Relaxed structures: La3BiO3

In La3BiO3, one La atom in 18 (site 1 of 3) was replaced by Sr, Y or Hf. All runs used one cell of 42 atoms, in which the atoms and the lattice relaxed.

La3BiO3 (C2/m), relaxed in r2SCAN+rVV10:
{"group": "C2/m", "cell": {"a": 13.87, "b": 4.164, "c": 12.331, "beta": 118.98}, "sites": [["Bi", "4i", 0.1242, 0.5, 0.6831], ["La", "4i", 0.1204, 0, 0.4428], ["La", "4i", 0.1291, 0, 0.9018], ["La", "4i", 0.1488, 0.5, 0.2033], ["O", "4i", 0.0629, 0, 0.2019], ["O", "4i", 0.1566, 0.5, 0.0095], ["O", "4i", 0.1888, 0.5, 0.4101]]}

Sr substituting for La (site 1 of 3) in La3BiO3 (C2/m), 1 in 18, relaxed in r2SCAN:
42
Lattice="7.0289 -6.1744 0.0234 7.0289 6.1744 0.0234 -5.9953 0 10.9828" pbc="T T T"
O 9.242 -4.124 0.187
O 9.242 0.008 0.187
O 9.213 4.116 0.18
La 4.666 -2.058 1.054
La 11.676 0.002 1.095
La 4.647 2.056 1.071
O 6.819 -2.058 1.917
O -0.302 -0.012 2.162
O 6.727 2.07 2.185
La 7.923 -4.108 2.29
La 7.923 -0.008 2.29
La 7.938 4.116 2.285
Bi 3.429 -4.112 3.496
Bi 3.429 -0.004 3.496
Bi 3.423 4.116 3.517
O 0.228 -2.058 4.513
O 7.295 0.066 4.519
O 0.266 1.993 4.495
La -0.928 0.016 4.873
La 6.101 2.042 4.896
Sr 6.035 -2.058 4.953
La 1.963 2.076 6.131
La 1.985 -2.058 6.154
La 8.992 -0.017 6.154
O 0.819 -0.008 6.513
O 7.848 2.067 6.536
O 7.918 -2.058 6.588
Bi 4.651 4.116 7.533
Bi 4.628 -4.132 7.551
Bi 4.628 0.016 7.551
La 0.104 4.116 8.74
La 0.114 -4.118 8.751
O 1.333 -2.058 8.814
La 0.114 0.002 8.751
O 8.339 0.005 8.889
O 1.31 2.054 8.866
La -3.635 0 9.941
La 3.381 -2.058 9.986
La 3.394 2.059 9.965
O -1.186 -4.125 10.842
O -1.186 0.008 10.842
O -1.194 4.116 10.861

Sr substituting for La (site 1 of 3) in La3BiO3 (C2/m), 1 in 18, relaxed in PBEsol:
42
Lattice="6.9575 -6.1233 0.0191 6.9575 6.1233 0.0191 -5.9407 0 10.8435" pbc="T T T"
O 9.153 -4.09 0.171
O 9.153 0.008 0.171
O 9.122 4.082 0.164
La 4.605 -2.041 1.047
La 11.546 0.002 1.084
La 4.588 2.039 1.065
O 6.742 -2.041 1.911
O -0.306 -0.011 2.16
O 6.651 2.052 2.179
La 7.849 4.082 2.246
La 7.837 -4.075 2.251
La 7.837 -0.008 2.251
Bi 3.381 -4.079 3.469
Bi 3.381 -0.003 3.469
Bi 3.377 4.082 3.489
O 0.262 1.977 4.437
O 0.222 -2.041 4.454
O 7.22 0.064 4.456
La -0.922 0.015 4.802
La 6.036 2.026 4.821
Sr 5.981 -2.041 4.869
La 1.961 -2.041 6.081
La 8.896 -0.014 6.087
La 1.938 2.055 6.068
O 0.806 -0.011 6.429
O 7.763 2.052 6.448
O 7.83 -2.041 6.497
Bi 4.586 -4.096 7.434
Bi 4.586 0.014 7.434
Bi 4.607 4.082 7.416
La 0.113 -4.082 8.643
La 0.113 0 8.643
La 0.104 4.082 8.631
O 1.32 -2.041 8.675
O 8.261 0.005 8.728
O 1.304 2.036 8.709
La 3.354 -2.041 9.846
La -3.593 -0.001 9.807
La 3.365 2.042 9.826
O -1.188 -4.091 10.711
O -1.188 0.009 10.711
O -1.193 4.082 10.73

Sr substituting for La (site 1 of 3) in La3BiO3 (C2/m), 1 in 18, relaxed in r2SCAN+rVV10:
42
Lattice="6.9913 -6.1705 0.0193 6.9913 6.1705 0.0193 -5.9694 0 10.9101" pbc="T T T"
O 9.177 -4.122 0.171
O 9.177 0.008 0.171
O 9.149 4.114 0.164
La 4.631 -2.057 1.05
La 11.606 0.002 1.084
La 4.615 2.055 1.065
O 6.77 -2.057 1.92
O -0.313 -0.011 2.163
O 6.679 2.068 2.182
La 7.867 -4.107 2.264
La 7.867 -0.007 2.264
La 7.879 4.114 2.258
Bi 3.398 -4.11 3.472
Bi 3.398 -0.004 3.472
Bi 3.394 4.114 3.49
O 0.219 -2.057 4.484
O 7.248 0.064 4.486
O 0.256 1.992 4.466
La -0.933 0.016 4.84
Sr 6.002 -2.057 4.904
La 6.058 2.041 4.859
La 1.98 -2.057 6.111
La 8.947 -0.016 6.112
La 1.956 2.073 6.093
O 7.876 -2.057 6.532
O 0.817 -0.01 6.467
O 7.808 2.067 6.486
Bi 4.61 -4.128 7.495
Bi 4.61 0.015 7.495
Bi 4.633 4.114 7.479
La 0.121 -4.115 8.698
O 1.332 -2.057 8.74
La 0.121 0.001 8.698
La 0.109 4.114 8.683
O 8.301 0.004 8.802
O 1.31 2.053 8.783
La 3.365 -2.057 9.91
La -3.615 -0.001 9.87
La 3.377 2.058 9.889
O -1.173 -4.122 10.779
O -1.173 0.008 10.779
O -1.178 4.114 10.797

Y substituting for La (site 1 of 3) in La3BiO3 (C2/m), 1 in 18, relaxed in r2SCAN:
42
Lattice="6.9565 -6.2383 -0.0084 6.9565 6.2383 -0.0084 -5.9825 0 10.8372" pbc="T T T"
O 9.083 -4.163 0.099
O 9.083 0.004 0.099
O 9.115 4.159 0.119
La 11.535 0.005 1.039
La 4.578 2.075 1.047
La 4.568 -2.079 1.116
La 7.823 -4.158 2.21
O -0.33 0.011 2.19
La 7.823 -0.001 2.21
O 6.626 2.068 2.182
La 7.805 4.159 2.204
O 6.602 -2.079 2.32
Bi 3.346 4.159 3.415
Bi 3.345 -4.156 3.453
Bi 3.345 -0.003 3.453
O 0.172 -2.079 4.439
O 7.113 -0.054 4.435
O 0.156 2.133 4.443
Y 6.152 -2.079 4.723
La -0.978 0.014 4.8
La 5.979 2.065 4.792
La 1.979 -2.079 6.005
La 8.897 -0.003 6.022
La 1.941 2.083 6.031
O 7.713 -2.079 6.324
O 0.793 0.005 6.38
O 7.75 2.075 6.372
Bi 4.588 -4.152 7.372
Bi 4.588 -0.006 7.372
Bi 4.582 4.159 7.378
La 0.107 -4.156 8.616
La 0.107 -0.003 8.616
O 8.254 -0.01 8.626
O 1.298 2.089 8.635
La 0.067 4.159 8.575
O 1.298 -2.079 8.654
La 3.349 -2.079 9.76
La -3.607 -0.009 9.767
La 3.349 2.089 9.759
O -1.151 -4.141 10.732
O -1.151 -0.018 10.732
O -1.152 4.159 10.712

Y substituting for La (site 1 of 3) in La3BiO3 (C2/m), 1 in 18, relaxed in PBEsol:
42
Lattice="6.8809 -6.1833 -0.0062 6.8809 6.1833 -0.0062 -5.9144 0 10.7096" pbc="T T T"
O 8.997 -4.127 0.097
O 8.997 0.005 0.097
O 9.022 4.122 0.111
La 11.403 0.005 1.034
La 4.523 2.056 1.04
La 4.514 -2.061 1.105
La 7.738 -4.119 2.185
O -0.325 0.011 2.183
La 7.738 -0.003 2.185
O 6.556 2.05 2.177
La 7.719 4.122 2.177
O 6.536 -2.061 2.296
Bi 3.311 -4.116 3.433
Bi 3.311 -0.006 3.433
Bi 3.308 4.122 3.395
O 0.171 -2.061 4.388
O 7.036 -0.05 4.386
O 0.155 2.111 4.393
Y 6.075 -2.061 4.673
La -0.966 0.013 4.736
La 5.915 2.048 4.73
La 1.956 -2.061 5.947
La 8.801 -0.004 5.962
La 1.92 2.065 5.969
O 7.632 -2.061 6.258
O 0.786 0.004 6.307
O 7.667 2.057 6.301
Bi 4.543 -4.112 7.268
Bi 4.543 -0.01 7.268
Bi 4.538 4.122 7.276
La 0.11 -4.12 8.519
O 1.287 -2.061 8.533
La 0.11 -0.002 8.519
O 8.167 -0.008 8.51
O 1.286 2.07 8.517
La 0.074 4.122 8.483
La 3.321 -2.061 9.647
La -3.557 -0.009 9.648
La 3.324 2.07 9.642
O -1.15 -4.105 10.609
O -1.15 -0.018 10.609
O -1.147 4.122 10.594

Y substituting for La (site 1 of 3) in La3BiO3 (C2/m), 1 in 18, relaxed in r2SCAN+rVV10:
42
Lattice="6.9162 -6.2351 -0.0148 6.9162 6.2351 -0.0148 -5.958 0 10.7668" pbc="T T T"
O 9.006 -4.161 0.074
O 9.006 0.004 0.074
O 9.04 4.157 0.093
La 11.458 0.005 1.024
La 4.542 2.073 1.039
La 4.533 -2.078 1.107
La 7.755 -4.154 2.176
O -0.343 0.012 2.188
La 7.755 -0.003 2.176
O 6.573 2.067 2.173
La 7.735 4.157 2.169
O 6.551 -2.078 2.306
Bi 3.309 -4.152 3.424
Bi 3.309 -0.005 3.424
Bi 3.312 4.157 3.386
O 0.16 -2.078 4.408
O 7.058 -0.054 4.399
O 0.142 2.132 4.414
Y 6.099 -2.078 4.692
La -0.983 0.014 4.768
La 5.934 2.064 4.753
La 1.967 -2.078 5.962
La 8.846 -0.004 5.969
La 1.93 2.082 5.984
O 7.669 -2.078 6.273
O 0.79 0.005 6.334
O 7.706 2.073 6.319
Bi 4.568 -4.15 7.318
Bi 4.568 -0.006 7.318
Bi 4.562 4.157 7.323
O 8.21 -0.01 8.547
La 0.081 4.157 8.528
La 0.12 -4.155 8.567
O 1.297 -2.078 8.576
La 0.12 -0.002 8.567
O 1.294 2.088 8.562
La 3.33 -2.078 9.687
La -3.585 -0.01 9.698
La 3.331 2.088 9.683
O -1.131 -4.138 10.673
O -1.131 -0.019 10.673
O -1.13 4.157 10.655

Hf substituting for La (site 1 of 3) in La3BiO3 (C2/m), 1 in 18, spin-polarized, relaxed in r2SCAN:
42
Lattice="6.9419 -6.2237 0.0043 6.9419 6.2237 0.0043 -5.9505 0 10.7833" pbc="T T T"
O 9.117 -4.203 0.129
O 9.117 0.054 0.129
O 9.13 4.149 0.143
La 4.554 2.067 1.046
La 4.609 -2.075 1.145
La 11.496 0.007 1.051
La 7.769 -4.096 2.172
La 7.769 -0.053 2.172
O -0.322 0.048 2.193
O 6.62 2.027 2.198
La 7.791 4.149 2.204
O 6.444 -2.075 2.702
Bi 3.312 -4.17 3.447
Bi 3.312 0.021 3.447
Bi 3.325 4.149 3.402
O 0.164 -2.075 4.412
O 7.05 -0.17 4.478
O 0.108 2.245 4.473
Hf 6.268 -2.075 4.761
La -0.967 0.022 4.778
La 5.975 2.053 4.782
La 2.025 -2.075 5.967
La 8.917 0.014 6.015
La 1.975 2.06 6.011
O 7.666 -2.075 6.255
O 0.803 0.038 6.334
O 7.745 2.036 6.338
Bi 4.62 -4.121 7.314
Bi 4.62 -0.028 7.314
Bi 4.598 4.149 7.323
O 1.398 -2.075 8.386
La 0.159 -4.127 8.589
La 0.159 -0.022 8.589
O 8.26 -0.013 8.587
O 1.318 2.087 8.582
La 0.055 4.149 8.557
La -3.549 -0.026 9.714
La 3.393 2.1 9.718
La 3.274 -2.075 9.774
O -1.178 -4.143 10.67
O -1.178 -0.006 10.67
O -1.118 4.149 10.661

Hf substituting for La (site 1 of 3) in La3BiO3 (C2/m), 1 in 18, spin-polarized, relaxed in PBEsol:
42
Lattice="6.8601 -6.1674 0.0047 6.8601 6.1674 0.0047 -5.8796 0 10.6672" pbc="T T T"
O 9.011 -4.163 0.126
O 9.011 0.052 0.126
O 9.032 4.112 0.135
La 11.36 0.006 1.044
La 4.5 2.05 1.039
La 4.549 -2.056 1.124
La 7.678 -4.059 2.152
La 7.678 -0.053 2.152
O -0.31 0.041 2.183
O 6.55 2.015 2.188
La 7.707 4.112 2.177
O 6.377 -2.056 2.652
Bi 3.294 -4.124 3.434
Bi 3.294 0.012 3.434
Bi 3.285 4.112 3.385
O 0.167 -2.056 4.365
O 6.961 -0.157 4.427
O 0.101 2.213 4.422
Hf 6.162 -2.056 4.707
La -0.955 0.018 4.721
La 5.905 2.038 4.725
La 2.002 -2.056 5.91
La 8.803 0.009 5.958
La 1.943 2.047 5.953
O 7.567 -2.056 6.196
O 0.796 0.033 6.27
O 7.656 2.023 6.275
Bi 4.564 -4.087 7.217
Bi 4.564 -0.025 7.217
Bi 4.549 4.112 7.231
O 1.383 -2.056 8.293
La 0.163 -4.088 8.504
La 0.163 -0.024 8.504
O 8.159 -0.015 8.476
O 1.299 2.071 8.472
La 0.051 4.112 8.466
La -3.504 -0.023 9.604
La 3.357 2.079 9.609
La 3.249 -2.056 9.668
O -1.171 -4.109 10.559
O -1.171 -0.003 10.559
O -1.123 4.112 10.552

Hf substituting for La (site 1 of 3) in La3BiO3 (C2/m), 1 in 18, spin-polarized, relaxed in r2SCAN+rVV10:
42
Lattice="6.8985 -6.2167 -0.0015 6.8985 6.2167 -0.0015 -5.9222 0 10.7226" pbc="T T T"
O 9.04 -4.2 0.108
O 9.04 0.056 0.108
O 9.058 4.144 0.12
La 11.416 0.007 1.038
La 4.517 2.065 1.039
La 4.573 -2.072 1.135
La 7.699 -4.087 2.144
La 7.699 -0.058 2.144
O -0.33 0.049 2.19
O 6.568 2.024 2.188
La 7.72 4.144 2.169
O 6.39 -2.072 2.682
Bi 3.282 -4.162 3.421
Bi 3.282 0.018 3.421
Bi 3.292 4.144 3.377
O 0.155 -2.072 4.384
O 6.991 -0.169 4.447
O 0.093 2.242 4.448
Hf 6.206 -2.072 4.738
La 5.928 2.051 4.749
La -0.97 0.021 4.751
La 2.018 -2.072 5.921
La 8.86 0.013 5.967
La 1.962 2.06 5.968
O 7.615 -2.072 6.214
O 0.8 0.037 6.295
O 7.699 2.035 6.293
Bi 4.594 -4.115 7.268
Bi 4.594 -0.029 7.268
Bi 4.575 4.144 7.274
O 1.394 -2.072 8.327
La 0.17 -4.12 8.547
La 0.17 -0.024 8.547
O 8.21 -0.012 8.518
O 1.311 2.085 8.52
La 0.068 4.144 8.517
La 3.255 -2.072 9.709
La -3.526 -0.025 9.653
La 3.373 2.097 9.651
O -1.164 -4.14 10.616
O -1.164 -0.005 10.616
O -1.094 4.144 10.617
